Relaxed structures: P4/nmm BaZrN2(001) on Pnma Sr2Si(001)

7 cells of BaZrN2(001) on 3 of Sr2Si(001), with [120] along [1-10]; the film is strained by +3.9% and −1.4% in the plane and −0.9% along its normal. The learned potential PET-MAD placed the film on the substrate, for up to three pairs of terminations. DFT then relaxed up to 6 Å on each side of the interface, with the rest of the substrate held and the rest of the film rigid, and the same atoms of each slab alone.

The interface (42 Ba, 84 N, 30 Si, 60 Sr and 42 Zr atoms), relaxed in r2SCAN+rVV10:
258
Lattice="5.1204 8.0908 0 -10.2409 8.0908 0 0 0 60.48" pbc="T T F"
Sr -1.279 3.73 6.835
Sr -6.4 11.821 6.835
Sr -1.279 11.821 6.835
Sr -3.848 7.057 7.467
Sr 1.273 7.057 7.467
Sr -3.848 15.148 7.467
Si 1.279 2.076 7.616
Si -3.842 10.166 7.616
Si 1.279 10.166 7.616
Sr -1.282 1.156 9.203
Sr -6.403 9.247 9.203
Sr -1.282 9.247 9.203
Si -6.407 6.065 9.256
Si -1.286 6.065 9.256
Si 3.834 6.065 9.256
Sr -3.842 4.011 10.047
Sr 1.278 4.011 10.047
Sr -3.842 12.102 10.047
Sr -8.957 8.001 11.499
Sr -3.837 8.001 11.499
Sr 1.283 8.001 11.499
Si -1.28 2.051 12.208
Si -6.401 10.142 12.208
Si -1.28 10.142 12.208
Sr -6.401 5.275 12.445
Sr -1.28 5.275 12.445
Sr -6.401 13.366 12.445
Sr 1.28 2.816 13.933
Sr -3.84 10.907 13.933
Sr 1.28 10.907 13.933
Si -3.84 6.04 14.17
Si 1.28 6.04 14.17
Si -3.84 14.13 14.17
Sr -6.401 8.246 14.865
Sr -1.28 8.246 14.865
Sr 3.84 8.246 14.865
Sr -1.28 4.2 16.292
Sr -6.401 12.291 16.292
Sr -1.28 12.291 16.292
Si -8.961 10.085 16.987
Si -3.84 10.085 16.987
Si 1.28 10.085 16.987
Sr -3.84 6.861 17.224
Sr 1.28 6.861 17.224
Sr -3.84 14.952 17.224
Sr -1.28 1.229 18.713
Sr -6.401 9.32 18.713
Sr -1.28 9.32 18.713
Si -6.401 6.096 18.95
Si -1.28 6.096 18.95
Si 3.84 6.096 18.95
Sr -3.84 3.891 19.645
Sr 1.28 3.891 19.645
Sr -3.84 11.981 19.645
Sr -8.961 7.936 21.072
Sr -3.84 7.936 21.072
Sr 1.28 7.936 21.072
Si -1.28 2.051 21.767
Si -6.401 10.142 21.767
Si -1.28 10.142 21.767
Sr -6.401 5.275 22.004
Sr -1.28 5.275 22.004
Sr -6.401 13.366 22.004
Sr 1.28 2.816 23.493
Sr -3.84 10.907 23.493
Sr 1.28 10.907 23.493
Si -3.84 6.04 23.73
Si 1.28 6.04 23.73
Si -3.84 14.13 23.73
Sr -1.242 8.2 24.414
Sr -6.367 8.252 24.449
Sr 3.786 8.179 24.49
Sr -1.304 12.253 25.712
Sr -6.384 12.241 25.808
Sr -1.207 4.143 25.905
Sr -3.782 6.963 26.649
Sr -8.922 7.066 26.63
Si -3.971 10.153 26.632
Si -8.888 10.132 26.675
Si 1.23 10.184 26.66
Sr 1.182 7.063 26.809
Si 3.843 6.247 28.11
Si -6.397 5.96 28.17
Si -1.32 6.133 28.332
Sr -1.552 9.642 28.469
Sr -1.305 1.198 28.568
Sr -6.16 8.9 28.641
Sr -3.79 4.349 28.934
Sr 1.702 4.1 28.956
Sr -3.944 12.796 29.052
Ba -8.813 8.412 31.113
Ba -2.88 7.408 31.171
Ba 0.81 9.379 31.213
Ba -0.776 4.315 31.284
Ba -6.404 5.221 31.333
Ba 3.11 6.326 31.306
N -1.998 10.209 31.341
N -1.369 1.088 31.367
N -5.819 8.229 31.433
N -7.949 11.492 31.384
N -3.563 4.578 31.459
Ba -5.146 10.839 31.501
N -4.194 13.681 31.463
N 0.218 6.847 31.643
Zr -1.356 1.114 33.37
Zr -3.577 4.531 33.431
Zr -5.784 8.047 33.406
Zr -2.067 10.307 33.351
Zr -7.992 11.476 33.387
Zr -4.26 13.762 33.425
Zr 0.122 6.856 33.553
N 0.459 2.23 34.027
N -7.582 6.86 34.031
N -3.936 9.187 33.986
N -0.274 11.481 34.031
N -6.114 12.62 33.995
N -1.746 5.694 34.059
N 1.956 8.034 34.072
N -2.458 2.812 34.24
N -4.671 6.286 34.204
N -6.859 9.768 34.227
N -3.18 12.036 34.232
N -5.382 15.535 34.168
N 1.216 5.097 34.309
N -1.015 8.624 34.266
Zr 3.047 6.278 34.846
Zr -2.845 7.444 34.838
Zr -8.69 8.591 34.837
Zr -1.363 13.21 34.848
Zr -0.64 3.961 34.859
Zr 0.836 9.758 34.854
Zr -5.018 10.905 34.858
N -0.632 3.968 36.828
N -6.484 5.124 36.828
N 3.025 6.279 36.828
N -2.826 7.435 36.828
N -8.678 8.591 36.828
N 0.831 9.747 36.828
N -5.021 10.903 36.828
Ba -1.366 1.081 36.996
Ba -3.56 4.548 36.996
Ba 0.097 6.86 36.996
Ba -5.755 8.016 36.996
Ba -2.097 10.327 36.996
Ba -7.949 11.483 36.996
Ba -4.292 13.795 36.996
Ba -0.634 3.97 39.535
Ba -6.486 5.126 39.535
Ba 3.023 6.282 39.535
Ba -2.829 7.437 39.535
Ba -8.681 8.593 39.535
Ba 0.829 9.749 39.535
Ba -5.023 10.905 39.535
N -1.365 1.078 39.703
N -3.559 4.546 39.703
N 0.098 6.857 39.703
N -5.754 8.013 39.703
N -2.096 10.325 39.703
N -7.948 11.481 39.703
N -4.291 13.792 39.703
Zr -3.561 4.546 41.689
Zr 0.096 6.858 41.689
Zr -5.756 8.013 41.689
Zr 3.754 9.169 41.689
Zr -2.098 10.325 41.689
Zr -7.95 11.481 41.689
Zr -4.293 13.792 41.689
N 0.463 2.235 42.31
N -1.732 5.702 42.31
N -7.584 6.858 42.31
N 1.926 8.014 42.31
N -3.926 9.17 42.31
N -0.269 11.482 42.31
N -6.121 12.637 42.31
N -2.463 2.812 42.505
N 1.194 5.123 42.505
N -4.658 6.279 42.505
N -1 8.591 42.505
N -6.852 9.747 42.505
N -3.195 12.058 42.505
N -5.389 15.526 42.505
Zr -0.635 3.97 43.125
Zr -6.487 5.126 43.125
Zr 3.023 6.281 43.125
Zr -2.829 7.437 43.125
Zr -8.681 8.593 43.125
Zr 0.828 9.749 43.125
Zr -5.024 10.905 43.125
N -0.632 3.968 45.11
N -6.484 5.124 45.11
N 3.025 6.279 45.11
N -2.826 7.435 45.11
N -8.678 8.591 45.11
N 0.831 9.747 45.11
N -5.021 10.903 45.11
Ba -1.366 1.081 45.278
Ba -3.56 4.548 45.278
Ba 0.097 6.86 45.278
Ba -5.755 8.016 45.278
Ba -2.097 10.327 45.278
Ba -7.949 11.483 45.278
Ba -4.292 13.795 45.278
Ba -0.634 3.97 47.817
Ba -6.486 5.126 47.817
Ba 3.023 6.282 47.817
Ba -2.829 7.437 47.817
Ba -8.681 8.593 47.817
Ba 0.829 9.749 47.817
Ba -5.023 10.905 47.817
N -1.365 1.078 47.985
N -3.559 4.546 47.985
N 0.098 6.857 47.985
N -5.754 8.013 47.985
N -2.096 10.325 47.985
N -7.948 11.481 47.985
N -4.291 13.792 47.985
Zr -1.366 1.078 49.965
Zr -3.56 4.546 49.965
Zr 0.097 6.857 49.965
Zr -5.755 8.013 49.965
Zr -2.097 10.325 49.965
Zr -7.949 11.481 49.965
Zr -4.292 13.792 49.965
N 0.463 2.231 50.552
N -1.732 5.699 50.552
N -7.584 6.855 50.552
N 1.926 8.01 50.552
N -3.926 9.166 50.552
N -0.269 11.478 50.552
N -6.121 12.634 50.552
N -2.463 2.808 50.789
N 1.194 5.119 50.789
N -4.658 6.275 50.789
N -1 8.587 50.789
N -6.852 9.743 50.789
N -3.195 12.054 50.789
N -5.389 15.522 50.789
Zr -0.634 3.967 51.383
Zr 3.023 6.278 51.383
Zr -2.828 7.434 51.383
Zr -8.68 8.59 51.383
Zr 0.829 9.746 51.383
Zr -5.023 10.902 51.383
Zr -1.365 13.213 51.383
N -0.631 3.962 53.35
N 3.027 6.274 53.35
N -2.825 7.429 53.35
N -8.677 8.585 53.35
N 0.832 9.741 53.35
N -5.02 10.897 53.35
N -1.362 13.209 53.35
Ba -1.359 1.079 53.652
Ba -3.554 4.546 53.652
Ba 0.104 6.858 53.652
Ba -5.748 8.014 53.652
Ba -2.091 10.325 53.652
Ba -7.943 11.481 53.652
Ba -4.285 13.793 53.652

The strained slab of P4/nmm BaZrN2(001) alone (42 Ba, 84 N and 42 Zr atoms), relaxed in r2SCAN+rVV10:
168
Lattice="5.1204 8.0908 0 -10.2409 8.0908 0 0 0 35.84" pbc="T T F"
Ba -0.553 4.029 6.756
Ba -6.404 5.184 6.754
Ba 3.104 6.34 6.754
Ba -2.746 7.494 6.754
Ba -8.6 8.651 6.755
Ba 0.91 9.806 6.753
Ba -4.942 10.962 6.754
N -3.598 4.529 6.987
N 0.058 6.841 6.987
N -5.793 7.996 6.987
N 3.716 9.151 6.987
N -2.135 10.308 6.987
N -7.987 11.464 6.987
N -4.33 13.776 6.987
Zr -1.359 1.091 8.951
Zr -3.553 4.559 8.951
Zr 0.104 6.87 8.951
Zr -5.748 8.026 8.951
Zr -2.09 10.338 8.951
Zr -7.942 11.494 8.951
Zr -4.285 13.805 8.951
N 0.467 2.245 9.557
N -1.727 5.712 9.557
N -7.579 6.868 9.559
N 1.93 8.024 9.558
N -3.922 9.18 9.559
N -0.264 11.491 9.558
N -6.116 12.648 9.559
N -2.463 2.82 9.777
N 1.194 5.132 9.775
N -4.658 6.287 9.775
N -1.001 8.599 9.776
N -6.853 9.755 9.776
N -3.195 12.067 9.776
N -5.39 15.534 9.776
Zr -0.631 3.978 10.381
Zr -6.483 5.134 10.381
Zr 3.026 6.29 10.381
Zr -2.826 7.446 10.381
Zr -8.678 8.602 10.381
Zr 0.832 9.757 10.381
Zr -5.02 10.913 10.381
N -0.634 3.976 12.361
N -6.486 5.132 12.361
N 3.024 6.287 12.361
N -2.828 7.443 12.361
N -8.68 8.599 12.361
N 0.829 9.755 12.361
N -5.023 10.911 12.361
Ba -1.367 1.089 12.528
Ba -3.562 4.556 12.528
Ba 0.096 6.868 12.528
Ba -5.756 8.024 12.528
Ba -2.099 10.335 12.528
Ba -7.951 11.491 12.528
Ba -4.293 13.803 12.528
Ba -0.636 3.978 15.068
Ba -6.488 5.134 15.068
Ba 3.022 6.29 15.068
Ba -2.83 7.445 15.068
Ba -8.682 8.601 15.068
Ba 0.827 9.757 15.068
Ba -5.025 10.913 15.068
N -1.367 1.086 15.236
N -3.561 4.554 15.236
N 0.096 6.865 15.236
N -5.756 8.021 15.236
N -2.098 10.333 15.236
N -7.95 11.489 15.236
N -4.293 13.8 15.236
Zr -1.369 1.087 17.221
Zr -3.563 4.554 17.221
Zr 0.094 6.866 17.221
Zr -5.757 8.021 17.221
Zr -2.1 10.333 17.221
Zr -7.952 11.489 17.221
Zr -4.294 13.8 17.221
N 0.461 2.243 17.843
N -1.734 5.71 17.843
N -7.585 6.866 17.843
N 1.924 8.022 17.843
N -3.928 9.178 17.843
N -0.271 11.49 17.843
N -6.123 12.645 17.843
N -2.465 2.82 18.038
N 1.192 5.131 18.038
N -4.659 6.287 18.038
N -1.002 8.599 18.038
N -6.854 9.755 18.038
N -3.196 12.066 18.038
N -5.391 15.534 18.038
Zr -0.636 3.978 18.658
Zr -6.488 5.134 18.658
Zr 3.021 6.289 18.658
Zr -2.831 7.445 18.658
Zr -8.683 8.601 18.658
Zr 0.827 9.757 18.658
Zr -5.025 10.913 18.658
N -0.634 3.976 20.643
N -6.486 5.132 20.643
N 3.024 6.287 20.643
N -2.828 7.443 20.643
N -8.68 8.599 20.643
N 0.829 9.755 20.643
N -5.023 10.911 20.643
Ba -1.367 1.089 20.81
Ba -3.562 4.556 20.81
Ba 0.096 6.868 20.81
Ba -5.756 8.024 20.81
Ba -2.099 10.335 20.81
Ba -7.951 11.491 20.81
Ba -4.293 13.803 20.81
Ba -0.636 3.978 23.349
Ba -6.488 5.134 23.349
Ba 3.022 6.29 23.349
Ba -2.83 7.445 23.349
Ba -8.682 8.601 23.349
Ba 0.827 9.757 23.349
Ba -5.025 10.913 23.349
N -1.367 1.086 23.518
N -3.561 4.554 23.518
N 0.096 6.865 23.518
N -5.756 8.021 23.518
N -2.098 10.333 23.518
N -7.95 11.489 23.518
N -4.293 13.8 23.518
Zr -1.367 1.086 25.497
Zr -3.562 4.554 25.497
Zr 0.095 6.865 25.497
Zr -5.756 8.021 25.497
Zr -2.099 10.333 25.497
Zr -7.951 11.489 25.497
Zr -4.293 13.8 25.497
N 0.461 2.239 26.084
N -1.733 5.707 26.084
N -7.585 6.863 26.084
N 1.924 8.018 26.084
N -3.928 9.174 26.084
N -0.27 11.486 26.084
N -6.122 12.642 26.084
N -2.465 2.816 26.322
N 1.193 5.127 26.322
N -4.659 6.283 26.322
N -1.002 8.595 26.322
N -6.854 9.751 26.322
N -3.196 12.062 26.322
N -5.391 15.53 26.322
Zr -0.636 3.975 26.915
Zr -6.488 5.131 26.915
Zr 3.022 6.286 26.915
Zr -2.83 7.442 26.915
Zr -8.682 8.598 26.915
Zr 0.827 9.754 26.915
Zr -5.025 10.91 26.915
N -0.632 3.97 28.883
N -6.484 5.126 28.883
N 3.025 6.282 28.883
N -2.827 7.437 28.883
N -8.679 8.593 28.883
N 0.831 9.749 28.883
N -5.021 10.905 28.883
Ba -1.361 1.087 29.185
Ba -3.555 4.554 29.185
Ba 0.102 6.866 29.185
Ba -5.75 8.022 29.185
Ba -2.092 10.333 29.185
Ba -7.944 11.489 29.185
Ba -4.287 13.801 29.185
